Relaxed surfaces of Ag6TeO8 (R-3)

Miller indices refer to the conventional cell with roughly a = 9.1 Å, c = 9.3 Å. A slab's termination, or an adsorbate's site, needn't be the most stable one. Unless it was free, the lattice is the bulk crystal's, which may come from another functional.

A (10-11) slab (12 Ag, 16 O and 2 Te atoms, net moment 0.1 μB), relaxed in r2SCAN with the first 11 atoms held:
30
Lattice="5.9678 0 0 0.6605 5.9311 0 0 0 25.2282" pbc="T T F"
Te 0 0 10.571
Ag 2.856 1.519 11.099
O 1.829 4.452 11.086
O 5.288 5.255 11.821
O 0.82 1.084 11.974
Ag 5.979 3.129 12.143
O 3.983 2.219 13.085
Ag 2.486 5.075 13.155
Ag 4.803 0.118 13.871
O 3.306 2.974 13.941
Ag 1.31 2.064 14.883
O 3.612 2.427 7.034
O 2.425 2.987 6.953
Ag 2.253 4.902 7.884
Ag 3.929 0.55 8.079
Ag 0.713 2.787 9.084
O 1.294 0.632 9.228
O 5.785 4.825 9.158
O 4.821 1.48 10.077
Ag 3.806 4.194 10.15
O 0.471 4.104 14.901
O 2.604 5.903 15.128
Ag 4.449 3.741 15.826
O 5.403 0.66 15.964
Te 1.342 5.118 16.429
O 2.514 3.624 16.718
Ag 3.552 0.547 17.085
O 5.969 4.326 17.556
O 1.484 0.294 17.78
Ag 0.676 2.287 17.753

A (01-12) slab (36 Ag, 48 O and 6 Te atoms), relaxed in r2SCAN:
90
Lattice="8.8945 0 0 0 11.9356 0 0 0 25.7877" pbc="T T F"
O 4.869 0.793 7.517
O 4.865 6.761 7.518
Ag 3.858 4.824 7.788
Ag 3.859 10.793 7.787
Ag 6.849 5.959 7.92
Ag 6.851 11.926 7.918
O 3.019 2.835 8.281
O 3.017 8.805 8.281
O 8.884 5.483 8.386
O 8.886 11.448 8.385
O 5.779 3.264 8.548
O 5.776 9.231 8.548
Ag 1.314 1.308 8.581
Ag 1.31 7.28 8.582
Te 4.526 1.874 9.079
Te 4.522 7.843 9.08
O 0.025 4.708 9.528
O 0.025 10.674 9.528
O 3.283 0.493 9.674
Ag 7.561 2.752 9.683
O 3.277 6.463 9.675
Ag 7.558 8.718 9.683
O 6.013 0.975 10.019
O 6.008 6.943 10.022
Ag 2.072 3.838 10.228
Ag 2.069 9.805 10.23
Ag 5.284 4.852 10.409
Ag 5.286 10.82 10.408
O 4.192 2.898 10.756
O 4.188 8.868 10.756
O 0.094 1.865 11.087
O 0.09 7.834 11.089
Ag 8.157 5.777 11.496
Ag 8.156 11.745 11.494
Ag 2.388 0.87 11.579
Ag 2.386 6.838 11.582
Ag 5.663 2.092 12.3
O 7.471 3.857 12.32
O 4.476 5.964 12.333
Ag 5.659 8.061 12.3
O 7.467 9.826 12.322
O 4.477 11.932 12.333
O 1.343 3.959 12.418
O 1.338 9.929 12.419
Te 0.002 2.641 12.893
Te 8.892 8.611 12.895
O 7.556 1.323 13.368
O 7.552 7.293 13.37
O 1.427 1.426 13.466
Ag 3.236 3.191 13.488
O 4.419 5.288 13.455
O 1.423 7.395 13.468
Ag 3.232 9.16 13.488
O 4.418 11.256 13.455
Ag 6.509 4.414 14.206
Ag 6.506 10.382 14.208
Ag 0.738 5.475 14.292
Ag 0.739 11.443 14.294
O 8.805 3.418 14.698
O 8.801 9.387 14.7
O 4.706 2.384 15.032
O 4.702 8.354 15.032
Ag 3.608 0.432 15.379
Ag 3.61 6.399 15.379
Ag 6.825 1.447 15.558
Ag 6.822 7.414 15.56
O 2.887 4.309 15.766
O 2.881 10.277 15.768
Ag 1.336 2.534 16.105
O 5.618 4.789 16.113
Ag 1.333 8.5 16.105
O 5.612 10.759 16.114
O 8.869 0.578 16.26
O 8.869 6.544 16.26
Te 4.373 3.409 16.708
Te 4.369 9.377 16.709
O 3.118 2.021 17.239
Ag 7.585 3.972 17.206
O 3.116 7.988 17.24
Ag 7.581 9.944 17.206
O 0.011 5.769 17.402
O 0.009 11.74 17.403
O 5.878 2.447 17.507
O 5.875 8.417 17.507
Ag 2.046 5.293 17.868
Ag 2.043 11.261 17.87
Ag 5.035 0.459 18.001
Ag 5.036 6.428 18
O 4.03 4.491 18.269
O 4.026 10.459 18.271

A (11-23) slab (36 Ag, 48 O and 6 Te atoms, net moment 1 μB), relaxed in r2SCAN with the first 45 atoms held:
90
Lattice="5.9678 0 0 0.6605 13.907 0 0 0 30.4171" pbc="T T F"
O 0.68 10.274 11.469
Ag 3.482 9.049 12.026
O 1.325 2.213 12.082
O 5.467 6.929 12.22
Ag 1.535 5.957 12.318
Ag 5.296 3.495 12.351
O 6.475 12.916 12.352
Ag 3.998 0.608 12.908
O 3.479 5.094 12.907
Ag 2.451 12.054 12.941
O 4.487 11.082 13.04
O 2.001 1.891 13.178
Ag 0.504 8.962 13.233
O 3.306 7.736 13.791
Te 4.647 6.318 13.885
O 5.988 4.9 13.978
Ag 2.821 3.675 14.536
O 1.325 10.746 14.592
O 4.807 1.555 14.73
Ag 0.875 0.583 14.828
O 5.815 7.542 14.862
Ag 5.296 12.028 14.861
Ag 3.998 9.142 15.418
O 3.479 13.628 15.417
O 3.826 5.708 15.55
Ag 1.79 6.68 15.451
Ag 5.812 3.588 15.743
O 2.001 10.424 15.687
O 2.645 2.363 16.301
Te 3.986 0.944 16.395
O 5.988 13.433 16.488
Ag 2.821 12.208 17.046
O 0.664 5.372 17.102
O 4.807 10.088 17.24
Ag 0.875 9.116 17.338
O 5.154 2.168 17.372
Ag 4.636 6.654 17.371
Ag 3.337 3.768 17.928
O 2.818 8.254 17.927
Ag 1.13 1.306 17.961
O 3.166 0.334 18.059
O 1.34 5.05 18.197
Ag 5.812 12.121 18.253
O 2.645 10.896 18.811
Te 3.986 9.478 18.904
O 0.306 3.921 7.55
Ag 2.22 2.913 7.662
O 4.135 2.007 7.986
Ag 1.205 5.712 8.465
O 3.894 4.588 8.937
Te 5.259 3.179 9.018
O 0.682 1.853 9.227
Ag 3.642 0.396 9.427
O 1.736 7.519 9.499
O 6.186 12.335 9.748
Ag 2.259 11.511 9.919
Ag 5.767 8.628 10.083
O 0.316 4.408 10.242
Ag 4.521 5.992 10.448
O 4.153 10.438 10.372
Ag 2.365 3.52 10.51
O 2.507 7.266 10.59
O 4.352 2.501 10.659
Ag 0.389 0.447 10.771
O 3.973 13.086 11.232
Te 5.329 11.67 11.332
O 5.319 8.065 19.03
Ag 2.311 6.789 19.506
O 4.229 4.738 19.721
O 0.821 13.875 19.67
Ag 4.109 1.255 19.844
Ag 0.233 3.655 19.782
O 5.137 10.72 19.911
O 2.279 2.854 20.038
Ag 3.534 12.558 20.165
Ag 1.103 9.753 20.4
O 3.161 8.914 20.605
Ag 5.485 6.539 20.711
O 1.574 13.585 20.773
O 1.93 5.427 21.126
Te 3.266 4.007 21.296
O 4.632 2.64 21.441
Ag 1.39 1.476 21.835
Ag 4.764 8.938 22.023
O 4.322 5.216 22.422
Ag 0.282 4.247 22.731
O 2.228 3.281 22.754
Ag 2.901 6.879 22.784
O 0.684 8.998 23.011
O 1.12 7.851 23.48

A (3-1-21) slab (24 Ag, 32 O and 4 Te atoms, net moment 1.1 μB), relaxed in r2SCAN with the first 26 atoms held:
60
Lattice="5.9678 0 0 1.9815 12.5849 0 0 0 25.0908" pbc="T T F"
O 6.469 8.789 10.49
Ag 4.142 1.029 11.031
O 5.948 11.415 11.048
O 4.8 3.185 11.181
O 3.306 7.348 11.159
Ag 4.432 9.454 11.207
Ag 2.856 4.175 11.514
O 2.489 10.444 11.539
O 3.983 6.28 11.562
Ag 1.165 0.014 11.689
O 1.341 2.213 11.672
O 0.82 4.84 12.23
Ag 1.31 7.907 12.344
Te 5.968 3.143 12.747
Ag 6.64 10.964 13.151
O 5.148 1.447 13.264
O 4.627 4.073 13.822
Ag 4.803 6.272 13.805
O 1.985 0.006 13.932
Ag 3.111 2.112 13.98
O 5.46 8.428 13.955
O 1.168 3.101 14.313
Ag 3.517 9.417 14.287
O 4.643 11.523 14.336
O 2.001 7.456 14.446
Ag 1.825 5.257 14.463
O 3.442 1.662 6.83
O 3.217 2.912 7.05
Te 0.883 5.15 7.18
O 6.271 3.484 7.764
Ag 4.68 0.642 8.222
O 5.605 6.158 8.199
O 2.356 5.426 8.307
Ag 5.472 8.377 8.278
O 6.074 10.539 8.442
Ag 2.551 7.514 8.737
O 2.708 9.585 8.937
Ag 4.225 11.594 8.945
Ag 4.109 3.974 8.967
O 2.134 12.196 9.414
Ag 0.994 2.734 9.623
Te 7.307 10.464 9.937
Ag 6.115 5.741 10.359
O 7.469 10.101 14.905
Ag 5.934 0.685 15.117
Te 6.641 8.438 15.561
O 5.761 6.768 16.056
O 5.281 9.359 16.533
O 3.392 0.856 16.639
Ag 3.727 7.438 16.606
Ag 5.387 11.405 16.676
O 3.371 4.484 16.915
Ag 6.267 4.948 16.946
O 1.915 8.531 17.015
Ag 2.36 10.808 17.099
O 0.42 0.403 17.209
Ag 1.86 1.948 17.352
Ag 4.891 1.952 17.444
O 3.34 3.46 17.709
O 6.383 3.181 18.001

A (10-11) slab (24 Ag, 32 O and 4 Te atoms, net moment 0.3 μB), relaxed in r2SCAN:
60
Lattice="5.9678 0 0 -1.321 11.8623 0 0 0 27.0264" pbc="T T F"
O 1.355 8.758 7.022
O 1.823 9.976 6.998
Ag 3.705 10.297 7.946
Ag -0.354 8.181 8.211
Ag 1.407 11.626 9.129
O 4.647 0.781 9.239
Ag 2.316 5.562 9.208
O 4.209 6.72 9.208
O -0.617 10.769 9.233
O 0.288 4.767 9.4
Ag 4.194 2.796 9.927
O 1.274 1.365 10.197
O 0.747 7.335 10.22
Ag 3.337 8.576 10.196
Te 5.869 0.099 10.584
Te -0.58 5.977 10.603
O 3.993 4.646 11
Ag 1.073 3.299 11.08
O 3.219 10.571 11.071
Ag 0.358 9.21 11.197
O 5.04 1.243 11.932
O 4.496 7.154 11.896
O -0.257 11.152 11.974
Ag 2.999 0.348 12.114
O 0.499 5.219 12.076
Ag 2.475 6.23 12.207
O 1.889 2.277 12.982
Ag 4.602 3.974 13.089
Ag 3.94 9.976 13.127
O 1.399 8.084 13.204
O 2.587 3.04 13.822
Ag 0.046 1.148 13.899
Ag -0.616 7.15 13.938
O 2.098 8.847 14.045
Ag 1.512 4.894 14.819
Ag 0.987 10.776 14.913
O 3.487 5.905 14.95
O 5.458 3.97 15.13
O -1.053 9.881 15.094
O 2.922 11.834 15.053
Ag 3.629 1.914 15.829
Ag 2.913 7.825 15.946
O 0.767 0.553 15.956
O -0.007 6.478 16.026
Te 4.567 5.147 16.423
Te 4.085 11.025 16.443
Ag 0.65 2.548 16.831
O 3.239 3.789 16.807
O 2.712 9.759 16.829
Ag -0.208 8.328 17.1
O 3.698 6.357 17.627
O 4.603 0.355 17.794
O -0.223 4.404 17.819
Ag 1.67 5.562 17.819
O -0.661 10.343 17.787
Ag 1.259 11.36 17.898
Ag 4.34 2.943 18.815
Ag 0.281 0.827 19.08
O 2.163 1.149 20.028
O 2.631 2.366 20.005
